Relaxed structures from a DFT study of Zn on In's site in In3AlAs4 (P-43m)

They can include metastable forms and reference structures, such as a clean host or a free molecule. Learned potentials proposed many of the starting structures, and made any amorphous part.

A periodic cell (Al6As24In17Zn, charge -1), relaxed in r2SCAN+rVV10:
48
Lattice="-5.9727 -5.9727 5.9727 -5.9727 5.9727 5.9727 -5.9727 0 -11.9455" pbc="T T T"
As -7.401 -1.423 -10.516
In -8.908 0.039 -8.919
As -7.286 1.531 -7.503
As -10.497 -1.417 -7.401
Al -6.01 0.03 -6.009
In -8.911 2.95 -6.008
Al -11.909 -5.945 -5.936
In -9.004 -3.027 -5.936
Al -11.958 -0.033 -5.937
As -7.422 -1.42 -4.561
As -10.5 1.431 -4.552
As -4.549 1.429 -4.553
As -13.263 -1.523 -4.451
As -10.628 -4.444 -4.442
Zn -11.941 -2.972 -2.987
In -5.99 -2.983 -3.003
In -14.878 -0.042 -3.015
In -9.004 -0.04 -2.962
In -2.986 0.012 -2.989
In -11.943 2.982 -2.986
In -5.981 2.991 -2.992
As -10.622 -1.518 -1.523
As -16.463 -1.414 -1.411
As -4.544 -1.434 -1.434
As -13.384 1.431 -1.421
As -7.412 1.415 -1.438
As -10.514 4.552 -1.429
In -9.006 -2.957 -0.044
Al -11.929 -0.033 -0.038
Al -5.969 0.006 0.009
In -8.962 2.982 -0.004
As -13.388 -1.416 1.429
As -7.409 -1.443 1.419
As -10.52 1.417 1.422
As -4.522 1.43 1.439
As -7.399 4.538 1.435
In -14.976 0.039 2.947
In -5.959 -2.985 2.993
In -8.956 -0.003 2.987
In -5.95 2.994 3.005
As -13.394 1.43 4.537
As -7.395 -4.545 4.552
As -10.505 -1.441 4.557
As -7.391 1.418 4.552
In -8.91 -2.959 6.016
Al -11.947 0.006 5.967
In -8.955 2.981 5.977
As -10.502 1.413 7.412

A periodic cell (Al6As24In17Zn, charge +1), relaxed in r2SCAN+rVV10:
48
Lattice="-5.9727 -5.9727 5.9727 -5.9727 5.9727 5.9727 -5.9727 0 -11.9455" pbc="T T T"
In -8.879 -0.042 -8.984
As -6.874 1.367 -7.921
Al -5.81 -0.023 -6.109
In -8.917 -2.84 -5.98
In -9.044 3.16 -5.925
As -7.351 -1.317 -4.574
As -10.463 1.411 -4.583
As -4.513 1.432 -4.576
As -13.376 -1.38 -4.52
As -11.022 -4.599 -4.045
In -5.964 -2.95 -3.015
Zn -11.958 -2.491 -2.978
In -8.923 0.037 -2.95
In -2.983 0 -2.988
In -11.95 2.943 -2.979
In -5.938 2.958 -2.983
As -10.519 -1.38 -1.451
As -4.54 -1.421 -1.433
As -13.44 1.418 -1.371
As -7.327 1.409 -1.406
As -10.418 4.374 -1.408
In -8.966 -2.98 -0.06
Al -11.905 0.036 0
Al -5.936 -0.022 0.043
Al -0.16 -0.021 0.131
In -8.879 2.888 0.065
As -7.408 -1.456 1.416
As -13.326 -1.41 1.433
As -7.402 4.546 1.433
As -10.507 1.421 1.471
As -4.527 1.429 1.494
In -6.002 -3.007 2.989
In -8.96 -0.052 2.985
In -15.001 -0.041 3.007
In -5.979 3.015 3.012
As -4.583 -1.407 4.549
As -13.388 1.435 4.479
As -7.412 1.419 4.501
As -7.433 -4.537 4.576
As -10.511 -1.452 4.558
Al -11.984 -0.019 5.933
In -9.04 2.888 5.905
In -8.957 -2.979 6.031
Al -6.016 0.036 5.974
As -10.592 1.412 7.381
As -7.494 4.371 7.378
In -8.99 0.045 8.925
As -10.578 -1.308 10.536

A periodic cell (Al12As48In35Zn, charge -1), relaxed in r2SCAN+rVV10:
96
Lattice="5.9727 11.9455 5.9727 5.9727 5.9727 -11.9455 -5.9727 11.9455 -5.9727" pbc="T T T"
Al 0.02 17.954 -17.883
As 1.324 19.435 -16.403
In 2.94 17.962 -14.965
In 2.984 11.949 -14.926
In -0.001 14.941 -14.933
As 4.551 13.366 -13.364
As 1.427 16.499 -13.378
As 4.527 19.349 -13.377
As 4.53 25.307 -13.378
In 2.978 14.932 -11.953
Al 5.962 17.923 -11.953
Al -0.019 17.951 -11.979
In 2.944 20.936 -11.988
In 3.03 8.991 -11.902
Al 0.005 11.948 -11.946
Al 5.953 11.914 -11.913
Al 5.968 23.893 -11.943
As 1.438 13.364 -10.508
As 7.401 13.366 -10.514
As -1.421 16.501 -10.529
As 4.543 16.488 -10.519
As 1.428 19.35 -10.527
As 4.536 22.455 -10.528
As 4.645 10.434 -10.435
In 0.012 8.961 -8.959
Zn 5.975 8.968 -8.957
In -2.986 11.945 -8.952
In 3.03 11.904 -8.992
In -0.004 14.93 -8.96
In 5.972 14.925 -8.959
In 2.981 17.924 -8.967
In 8.962 17.927 -8.952
In 5.973 20.91 -8.958
In 2.989 23.894 -8.966
In 3.033 6.021 -8.93
In 8.916 11.904 -8.928
As 4.649 7.488 -7.488
As 7.303 10.435 -7.483
As 1.443 10.518 -7.403
As -1.439 13.381 -7.388
As 4.543 13.366 -7.404
As 1.426 16.493 -7.4
As 7.401 16.489 -7.4
As 4.544 19.347 -7.4
As 10.517 19.351 -7.392
As 1.429 22.465 -7.403
As 7.41 22.456 -7.389
As 4.544 25.321 -7.401
In 2.985 2.993 -5.973
Al 0.007 5.972 -5.972
In 3.031 8.928 -6.02
In -2.984 8.965 -5.972
Al 0.002 11.939 -5.98
Al 5.993 11.914 -6.006
In 2.989 14.927 -5.979
In 8.967 14.935 -5.967
Al -0.011 17.914 -5.968
Al 5.982 17.925 -5.968
In 2.985 20.907 -5.971
In -3.031 14.9 -5.93
As 1.439 7.412 -4.558
As 4.544 10.516 -4.557
As 7.398 13.365 -4.559
As -1.438 10.532 -4.538
As 1.423 13.376 -4.545
As -1.445 16.49 -4.544
As 4.546 16.494 -4.548
As 10.518 16.502 -4.543
As 1.421 19.349 -4.542
As 7.415 19.35 -4.543
As 4.546 22.465 -4.544
In 0 2.988 -2.978
In 2.979 5.967 -2.989
In -0.004 8.959 -2.991
In 5.972 8.961 -2.997
In 2.99 11.943 -2.996
In -0.015 14.933 -2.987
In 5.986 14.936 -2.994
In 2.986 17.921 -2.985
In -0.008 20.906 -2.974
As 1.428 4.543 -1.419
As 4.543 7.402 -1.433
As 1.427 10.52 -1.429
As 4.548 13.378 -1.434
As 1.425 16.491 -1.428
As 7.414 16.505 -1.439
As 4.547 19.348 -1.428
As 1.42 22.473 -1.415
In 2.981 8.954 0.003
Al 5.973 11.946 0
In 2.987 14.933 0
As 4.543 10.52 1.429
As 1.425 13.373 1.426
As 7.402 13.374 1.43
As 4.544 16.493 1.429
As 1.428 19.349 1.428

A periodic cell (Al6As24In17Zn, charge -1), relaxed in HSE06:
48
Lattice="-5.9727 -5.9727 5.9727 -5.9727 5.9727 5.9727 -5.9727 0 -11.9455" pbc="T T T"
In -8.914 0.03 -8.925
As -7.307 1.512 -7.488
As -10.5 -1.42 -7.404
Al -6.002 0.028 -6
In -8.915 2.951 -6.005
Al -11.915 -5.946 -5.944
In -8.999 -3.023 -5.943
Al -11.957 -0.029 -5.94
As -7.42 -1.423 -4.557
As -10.606 -4.46 -4.457
As -13.281 -1.51 -4.464
As -10.501 1.434 -4.548
As -4.544 1.435 -4.544
Zn -11.942 -2.978 -2.987
In -5.986 -2.983 -3.003
In -14.884 -0.041 -3.011
In -9.001 -0.04 -2.964
In -2.985 0.008 -2.987
In -11.942 2.984 -2.986
In -5.981 2.991 -2.987
As -10.605 -1.507 -1.508
As -16.466 -1.421 -1.414
As -4.544 -1.433 -1.434
As -13.384 1.434 -1.425
As -7.413 1.417 -1.438
As -10.514 4.548 -1.428
In -9 -2.959 -0.041
Al -11.93 -0.028 -0.032
Al -5.969 0.008 0.009
In -8.96 2.983 -0.004
As -13.386 -1.421 1.431
As -7.409 -1.441 1.42
As -1.428 -1.427 1.429
As -10.515 1.422 1.425
As -4.523 1.434 1.44
As -7.399 4.537 1.436
In -5.96 -2.983 2.988
In -14.972 0.03 2.951
In -8.956 -0.004 2.987
In -5.953 2.991 3.004
As -7.398 -4.539 4.545
As -13.391 1.434 4.534
As -7.397 1.422 4.55
As -10.505 -1.438 4.554
In -8.915 -2.96 6.011
Al -11.947 0.008 5.967
In -8.956 2.984 5.975
As -10.5 1.418 7.411

A periodic cell (Al6As24In17Zn, net moment 1 μB), relaxed in HSE06:
48
Lattice="-5.9727 -5.9727 5.9727 -5.9727 5.9727 5.9727 -5.9727 0 -11.9455" pbc="T T T"
In -8.909 0.019 -8.923
As -7.302 1.506 -7.472
As -10.506 -1.42 -7.408
Al -5.997 0.014 -5.989
In -8.908 2.947 -5.994
Al -11.919 -5.958 -5.944
In -9.006 -3.025 -5.945
Al -11.944 -0.021 -5.946
As -7.426 -1.425 -4.556
As -10.612 -4.466 -4.463
As -13.269 -1.491 -4.458
As -10.502 1.439 -4.546
As -4.551 1.427 -4.536
Zn -11.947 -3.013 -2.986
In -5.991 -2.992 -3.002
In -14.889 -0.038 -2.995
In -9.004 -0.04 -2.97
In -2.986 0.001 -2.982
In -11.944 2.98 -2.982
In -5.98 2.982 -2.975
As -10.623 -1.491 -1.502
As -16.463 -1.424 -1.406
As -4.549 -1.433 -1.431
As -13.388 1.439 -1.418
As -7.42 1.414 -1.432
As -10.514 4.543 -1.42
In -9.007 -2.988 -0.035
Al -11.95 -0.021 -0.015
Al -5.972 0.001 0.009
In -8.955 2.977 0.006
As -13.386 -1.42 1.447
As -7.42 -1.44 1.416
As -1.43 -1.429 1.43
As -10.517 1.421 1.428
As -4.525 1.43 1.447
As -7.395 4.537 1.444
In -5.962 -2.991 2.984
In -14.982 0.02 2.96
In -8.958 -0.005 2.99
In -5.95 2.981 3.012
As -7.392 -4.545 4.546
As -13.391 1.43 4.535
As -10.499 -1.436 4.566
As -7.399 1.42 4.554
In -8.911 -2.986 6.013
Al -11.949 0 5.976
In -8.962 2.976 5.973
As -10.499 1.416 7.413

A periodic cell (Al6As24In17Zn, charge +1), relaxed in HSE06:
48
Lattice="-5.9727 -5.9727 5.9727 -5.9727 5.9727 5.9727 -5.9727 0 -11.9455" pbc="T T T"
In -8.877 -0.039 -9.023
As -6.811 1.289 -8.001
In -8.814 -2.748 -6.084
Al -5.798 -0.032 -6.117
In -9.18 3.275 -5.789
As -7.33 -1.305 -4.554
As -10.481 1.402 -4.557
As -4.518 1.431 -4.576
As -11.056 -4.684 -3.992
In -5.971 -2.968 -3.002
Zn -11.943 -2.492 -2.982
In -2.985 0.005 -2.987
In -11.958 2.94 -2.973
In -5.941 2.958 -2.984
In -8.921 0.034 -2.939
As -10.502 -1.371 -1.426
As -4.54 -1.431 -1.444
As -13.438 1.405 -1.387
As -7.326 1.409 -1.411
As -10.413 4.347 -1.4
In -8.965 -2.97 -0.033
Al -11.903 0.04 0.008
Al -5.929 -0.02 0.033
Al -0.172 -0.03 0.13
In -8.876 2.877 0.071
As -7.401 -1.448 1.424
As -7.406 4.537 1.443
As -13.333 -1.392 1.456
As -10.507 1.42 1.482
As -4.513 1.436 1.469
In -5.998 -3.004 2.988
In -8.961 -0.055 2.986
In -5.976 2.994 2.994
In -14.994 -0.04 3.051
As -10.52 -1.447 4.55
As -4.574 -1.386 4.527
As -13.398 1.443 4.506
As -7.414 1.421 4.49
As -7.429 -4.534 4.573
Al -11.988 -0.017 5.945
In -9.044 2.88 5.9
In -8.956 -2.968 6.006
Al -6.022 0.041 5.965
As -7.411 -1.378 7.401
As -10.588 1.412 7.388
As -7.499 4.346 7.368
In -8.989 0.033 8.912
As -10.603 -1.3 10.511

A periodic cell (Al6As24In17Zn, charge -1), relaxed in DD-RSH-CAM:
48
Lattice="-5.9727 -5.9727 5.9727 -5.9727 5.9727 5.9727 -5.9727 0 -11.9455" pbc="T T T"
In -8.916 0.028 -8.924
As -7.307 1.505 -7.481
As -10.504 -1.418 -7.401
Al -6.003 0.026 -5.998
In -8.916 2.95 -6.003
Al -11.914 -5.948 -5.946
In -8.999 -3.024 -5.944
Al -11.958 -0.026 -5.942
As -7.418 -1.422 -4.559
As -10.505 1.431 -4.551
As -10.606 -4.468 -4.464
As -13.283 -1.502 -4.472
As -4.546 1.431 -4.547
Zn -11.942 -2.977 -2.987
In -5.987 -2.983 -3.001
In -14.885 -0.039 -3.012
In -9 -0.038 -2.963
In -2.985 0.008 -2.987
In -11.942 2.985 -2.986
In -5.98 2.991 -2.988
As -10.604 -1.499 -1.5
As -16.468 -1.419 -1.413
As -4.547 -1.43 -1.431
As -13.38 1.431 -1.423
As -7.409 1.415 -1.435
As -10.516 4.551 -1.424
In -8.999 -2.959 -0.038
Al -11.929 -0.026 -0.029
Al -5.969 0.008 0.009
In -8.959 2.983 -0.004
As -13.383 -1.419 1.428
As -7.405 -1.438 1.418
As -1.426 -1.424 1.425
As -10.517 1.421 1.424
As -4.525 1.431 1.436
As -7.396 4.54 1.433
In -5.96 -2.984 2.989
In -14.971 0.028 2.951
In -8.956 -0.005 2.987
In -5.952 2.991 3.003
As -7.396 -4.543 4.548
As -13.389 1.43 4.537
As -10.51 -1.435 4.556
As -7.395 1.421 4.55
In -8.917 -2.959 6.009
Al -11.948 0.008 5.967
In -8.956 2.984 5.975
As -10.505 1.416 7.408

A periodic cell (Al6As24In17Zn, net moment 1 μB), relaxed in DD-RSH-CAM:
48
Lattice="-5.9727 -5.9727 5.9727 -5.9727 5.9727 5.9727 -5.9727 0 -11.9455" pbc="T T T"
In -8.911 0.018 -8.922
As -7.303 1.499 -7.466
As -10.51 -1.417 -7.404
Al -5.999 0.012 -5.988
In -8.909 2.944 -5.992
Al -11.918 -5.96 -5.946
In -9.005 -3.027 -5.946
Al -11.947 -0.02 -5.946
As -7.425 -1.422 -4.558
As -10.611 -4.472 -4.469
As -13.272 -1.485 -4.466
As -10.506 1.435 -4.548
As -4.554 1.424 -4.54
Zn -11.947 -3.011 -2.986
In -5.992 -2.992 -3.001
In -14.891 -0.037 -2.998
In -9.002 -0.038 -2.967
In -2.986 0.001 -2.982
In -11.944 2.98 -2.982
In -5.979 2.981 -2.976
As -10.62 -1.485 -1.494
As -16.464 -1.421 -1.404
As -4.552 -1.43 -1.429
As -13.384 1.436 -1.416
As -7.414 1.413 -1.429
As -10.517 4.547 -1.416
In -9.006 -2.986 -0.034
Al -11.947 -0.019 -0.014
Al -5.971 0.001 0.01
In -8.954 2.976 0.005
As -13.383 -1.417 1.443
As -7.415 -1.437 1.414
As -1.428 -1.426 1.426
As -10.519 1.42 1.427
As -4.527 1.427 1.443
As -7.392 4.54 1.442
In -5.963 -2.992 2.986
In -14.98 0.019 2.959
In -8.958 -0.006 2.99
In -5.949 2.981 3.011
As -13.389 1.427 4.539
As -7.39 -4.549 4.55
As -10.503 -1.433 4.568
As -7.396 1.419 4.555
In -8.913 -2.984 6.012
Al -11.949 0 5.975
In -8.962 2.975 5.973
As -10.504 1.414 7.41

A periodic cell (Al6As24In17Zn, charge +1), relaxed in DD-RSH-CAM:
48
Lattice="-5.9727 -5.9727 5.9727 -5.9727 5.9727 5.9727 -5.9727 0 -11.9455" pbc="T T T"
In -8.886 -0.047 -8.988
As -6.867 1.341 -7.931
Al -5.811 -0.03 -6.108
In -8.912 -2.833 -5.98
In -9.053 3.171 -5.92
As -7.349 -1.314 -4.57
As -10.462 1.411 -4.587
As -4.519 1.427 -4.578
As -11.025 -4.626 -4.039
In -5.969 -2.953 -3.011
Zn -11.953 -2.484 -2.978
In -2.984 0.004 -2.987
In -11.951 2.936 -2.978
In -5.939 2.96 -2.986
In -8.922 0.04 -2.949
As -10.504 -1.368 -1.429
As -4.543 -1.42 -1.436
As -13.445 1.418 -1.367
As -7.324 1.409 -1.408
As -10.42 4.37 -1.408
In -8.962 -2.981 -0.049
Al -11.904 0.044 0.004
Al -5.935 -0.02 0.04
Al -0.16 -0.028 0.128
In -8.878 2.887 0.065
As -7.402 -1.45 1.417
As -13.324 -1.406 1.429
As -7.401 4.548 1.435
As -10.507 1.423 1.475
As -4.525 1.427 1.488
In -6.001 -3.004 2.99
In -8.96 -0.051 2.985
In -14.994 -0.045 3.013
In -5.975 3.012 3.007
As -13.388 1.433 4.486
As -7.411 1.422 4.498
As -7.426 -4.54 4.578
As -10.517 -1.447 4.556
As -4.584 -1.404 4.555
Al -11.985 -0.018 5.937
In -9.041 2.888 5.905
In -8.961 -2.978 6.021
Al -6.018 0.043 5.97
As -7.415 -1.371 7.405
As -10.595 1.413 7.383
As -7.492 4.367 7.378
In -8.992 0.046 8.922
As -10.581 -1.307 10.531
